Relaxed structures: P42/mnm TiO2(110) on Pnnm RuP2(010)

3 cells of TiO2(110) on 4 of RuP2(010), with [001] along [001]; the film is strained by +4.9% and −2.3% in the plane and +0.9% along its normal. The learned potential PET-MAD placed the film on the substrate, for up to three pairs of terminations. DFT then relaxed up to 6 Å on each side of the interface, with the rest of the substrate held and the rest of the film rigid, and the same atoms of each slab alone.

The interface (72 O, 64 P, 32 Ru and 36 Ti atoms), relaxed in r2SCAN+rVV10:
204
Lattice="2.8889 0 0 0 20.4186 0 0 0 56" pbc="T T F"
P 0 4.296 6.86
P 0 9.4 6.86
P 0 14.505 6.86
P 0 19.61 6.86
Ru 1.442 2.588 7.658
Ru 1.442 7.692 7.658
Ru 1.442 12.797 7.658
Ru 1.442 17.902 7.658
P 0 0.857 8.311
P 0 5.961 8.311
P 0 11.066 8.311
P 0 16.171 8.311
P 1.446 3.389 9.75
P 1.446 8.493 9.75
P 1.446 13.598 9.75
P 1.446 18.703 9.75
Ru 0.001 0.003 10.522
Ru 0.001 5.107 10.522
Ru 0.001 10.212 10.522
Ru 0.001 15.316 10.522
P 1.447 1.716 11.238
P 1.447 6.821 11.238
P 1.447 11.925 11.238
P 1.447 17.03 11.238
P 0 4.277 12.705
P 0 9.381 12.705
P 0 14.486 12.705
P 0 19.591 12.705
Ru 1.444 2.552 13.449
Ru 1.444 7.657 13.449
Ru 1.444 12.762 13.449
Ru 1.444 17.866 13.449
P 0 0.828 14.193
P 0 5.933 14.193
P 0 11.037 14.193
P 0 16.142 14.193
P 1.444 3.38 15.65
P 1.444 8.485 15.65
P 1.444 13.59 15.65
P 1.444 18.694 15.65
Ru 0 0 16.395
Ru 0 5.105 16.395
Ru 0 10.209 16.395
Ru 0 15.314 16.395
P 1.444 1.724 17.139
P 1.444 6.829 17.139
P 1.444 11.934 17.139
P 1.444 17.038 17.139
P 0 4.277 18.596
P 0 9.381 18.596
P 0 14.486 18.596
P 0 19.591 18.596
Ru 1.444 2.552 19.34
Ru 1.444 7.657 19.34
Ru 1.444 12.762 19.34
Ru 1.444 17.866 19.34
P 0 0.828 20.084
P 0 5.933 20.084
P 0 11.037 20.084
P 0 16.142 20.084
P 1.444 3.38 21.542
P 1.444 8.485 21.542
P 1.444 13.59 21.542
P 1.444 18.694 21.542
Ru 0 0 22.286
Ru 0 5.105 22.286
Ru 0 10.209 22.286
Ru 0 15.314 22.286
P 1.444 1.724 23.03
P 1.444 6.829 23.03
P 1.444 11.934 23.03
P 1.444 17.038 23.03
P 2.885 4.226 24.447
P 2.876 9.378 24.504
P 2.879 14.468 24.466
P 0.001 19.574 24.491
Ru 1.44 2.514 25.205
Ru 1.429 12.761 25.221
Ru 1.449 17.863 25.249
Ru 1.427 7.651 25.266
P 2.869 5.914 25.896
P 0.005 0.802 26.003
P 2.866 11.044 26.002
P 2.88 16.15 25.954
P 1.423 3.324 27.343
P 1.41 13.673 27.338
P 1.402 8.581 27.501
P 1.466 18.757 27.473
Ru 2.852 5.076 27.97
Ru 2.857 15.382 28.042
Ru 0.068 0.095 28.124
Ru 2.846 10.334 28.194
P 1.395 6.693 28.669
P 1.38 12.032 28.78
P 1.444 1.872 28.937
P 1.397 17.036 28.91
O 1.333 12.918 30.143
O 1.347 6.718 30.267
O 1.18 19.908 30.401
O 2.767 4.328 31.287
O 2.737 15.216 31.33
O 2.764 8.581 31.499
O 2.75 1.695 31.617
Ti 1.301 2.873 31.616
Ti 2.778 6.213 31.618
O 2.763 11.141 31.576
Ti 2.763 13.077 31.606
Ti 1.291 16.497 31.642
O 2.721 17.834 31.59
Ti 2.648 19.763 31.577
Ti 1.317 9.762 31.729
O 1.316 13.23 32.808
O 1.33 6.346 32.858
O 1.222 19.951 32.913
O 1.294 3.064 33.518
O 1.286 16.537 33.543
O 1.297 9.779 33.57
O 2.711 0.899 34.835
O 2.743 7.69 34.832
O 2.739 11.85 34.822
O 2.739 14.466 34.839
Ti 1.26 20.115 34.824
Ti 2.734 3.185 34.865
O 2.742 5.065 34.856
Ti 1.298 6.484 34.882
Ti 2.736 9.979 34.893
Ti 1.294 13.285 34.886
Ti 2.73 16.809 34.872
O 2.716 18.657 34.858
O 1.289 2.986 36.105
O 1.289 9.793 36.105
O 1.289 16.599 36.105
O 1.289 6.388 36.836
O 1.289 13.194 36.836
O 1.289 20.001 36.836
O 2.733 1.672 38.106
Ti 1.29 2.986 38.107
O 2.735 4.299 38.107
Ti 2.734 6.388 38.107
O 2.733 8.478 38.106
Ti 1.29 9.792 38.107
O 2.735 11.105 38.107
Ti 2.734 13.195 38.107
O 2.733 15.285 38.106
Ti 1.29 16.598 38.107
O 2.735 17.911 38.107
Ti 2.734 20.001 38.107
O 1.289 6.389 39.377
O 1.289 13.196 39.377
O 1.289 20.002 39.377
O 1.289 2.985 40.108
O 1.289 9.791 40.108
O 1.289 16.598 40.108
O 2.735 0.896 41.38
Ti 2.734 2.985 41.379
O 2.733 5.075 41.378
Ti 1.29 6.389 41.379
O 2.735 7.702 41.38
Ti 2.734 9.791 41.379
O 2.733 11.882 41.378
Ti 1.29 13.195 41.379
O 2.735 14.508 41.38
Ti 2.734 16.598 41.379
O 2.733 18.688 41.378
Ti 1.29 20.001 41.379
O 1.289 2.986 42.65
O 1.289 9.793 42.65
O 1.289 16.599 42.65
O 1.289 6.388 43.381
O 1.289 13.194 43.381
O 1.289 20.001 43.381
O 2.732 1.642 44.622
Ti 2.729 6.636 44.563
O 2.732 8.448 44.622
Ti 2.729 13.443 44.563
O 2.732 15.254 44.622
Ti 2.729 20.249 44.563
Ti 1.292 3.122 44.744
O 2.736 4.305 44.658
Ti 1.292 9.929 44.744
O 2.736 11.111 44.658
Ti 1.292 16.735 44.744
O 2.736 17.917 44.658
O 1.29 6.412 45.904
O 1.29 13.219 45.904
O 1.29 20.025 45.904
O 1.292 2.956 46.613
O 1.292 9.762 46.613
O 1.292 16.569 46.613
Ti 1.291 6.38 47.727
Ti 1.291 13.186 47.727
Ti 1.291 19.992 47.727
O 2.737 0.803 48.05
O 2.735 5.089 48.02
O 2.737 7.609 48.05
O 2.735 11.895 48.02
O 2.737 14.415 48.05
O 2.735 18.701 48.02
Ti 2.733 3.009 48.062
Ti 2.733 9.815 48.062
Ti 2.733 16.621 48.062
O 1.29 2.964 49.152
O 1.29 9.77 49.152
O 1.29 16.576 49.152

The strained slab of P42/mnm TiO2(110) alone (72 O and 36 Ti atoms), relaxed in r2SCAN+rVV10:
108
Lattice="2.8889 0 0 0 20.4186 0 0 0 32" pbc="T T F"
O 1.264 6.367 6.596
O 1.264 13.174 6.597
O 1.264 19.98 6.596
O 2.708 1.72 7.707
O 2.707 4.232 7.689
Ti 2.709 6.247 7.683
O 2.708 8.526 7.708
O 2.707 11.038 7.69
Ti 2.709 13.053 7.683
O 2.708 15.333 7.707
O 2.707 17.845 7.69
Ti 2.709 19.859 7.683
Ti 1.265 2.92 8.004
Ti 1.265 9.726 8.005
Ti 1.265 16.532 8.005
O 1.263 6.35 9.133
O 1.263 13.155 9.133
O 1.263 19.961 9.133
O 1.263 2.978 9.83
O 1.264 9.784 9.831
O 1.263 16.591 9.83
Ti 1.262 6.506 11
Ti 1.262 13.312 11
Ti 1.263 20.118 11
O 2.708 0.882 11.092
O 2.709 5.025 11.118
O 2.708 7.688 11.091
O 2.709 11.831 11.118
O 2.708 14.494 11.092
O 2.708 18.637 11.117
Ti 2.709 3.209 11.173
Ti 2.709 10.015 11.173
Ti 2.709 16.821 11.173
O 1.263 2.969 12.361
O 1.263 9.775 12.361
O 1.263 16.581 12.361
O 1.263 6.371 13.092
O 1.263 13.177 13.092
O 1.263 19.983 13.092
O 2.707 1.655 14.362
Ti 1.264 2.968 14.363
O 2.709 4.282 14.364
Ti 2.708 6.371 14.363
O 2.707 8.461 14.362
Ti 1.264 9.775 14.363
O 2.709 11.088 14.364
Ti 2.708 13.177 14.363
O 2.707 15.267 14.362
Ti 1.264 16.581 14.363
O 2.709 17.894 14.364
Ti 2.708 19.983 14.363
O 1.263 6.372 15.634
O 1.263 13.178 15.634
O 1.263 19.984 15.634
O 1.263 2.968 16.365
O 1.263 9.774 16.365
O 1.263 16.58 16.365
O 2.709 0.878 17.636
Ti 2.708 2.968 17.636
O 2.707 5.058 17.635
Ti 1.264 6.371 17.636
O 2.709 7.685 17.636
Ti 2.708 9.774 17.636
O 2.707 11.864 17.635
Ti 1.264 13.178 17.636
O 2.709 14.491 17.636
Ti 2.708 16.58 17.636
O 2.707 18.67 17.635
Ti 1.264 19.984 17.636
O 1.263 2.969 18.906
O 1.263 9.775 18.906
O 1.263 16.581 18.906
O 1.263 6.371 19.637
O 1.263 13.177 19.637
O 1.263 19.983 19.637
Ti 2.703 6.619 20.819
Ti 2.703 13.425 20.819
Ti 2.703 20.231 20.819
O 2.706 1.624 20.878
O 2.71 4.288 20.914
O 2.706 8.43 20.878
O 2.71 11.094 20.914
O 2.706 15.236 20.878
O 2.71 17.9 20.914
Ti 1.266 3.105 21
Ti 1.266 9.911 21
Ti 1.266 16.717 21
O 1.264 6.395 22.16
O 1.264 13.201 22.16
O 1.264 20.007 22.16
O 1.266 2.939 22.869
O 1.266 9.745 22.869
O 1.266 16.551 22.869
Ti 1.265 6.362 23.983
Ti 1.265 13.168 23.983
Ti 1.265 19.974 23.983
O 2.711 0.785 24.306
Ti 2.707 2.992 24.319
O 2.709 5.071 24.277
O 2.711 7.592 24.306
Ti 2.707 9.798 24.319
O 2.709 11.878 24.277
O 2.711 14.398 24.306
Ti 2.707 16.604 24.319
O 2.709 18.684 24.277
O 1.264 2.947 25.409
O 1.264 9.753 25.409
O 1.264 16.559 25.409
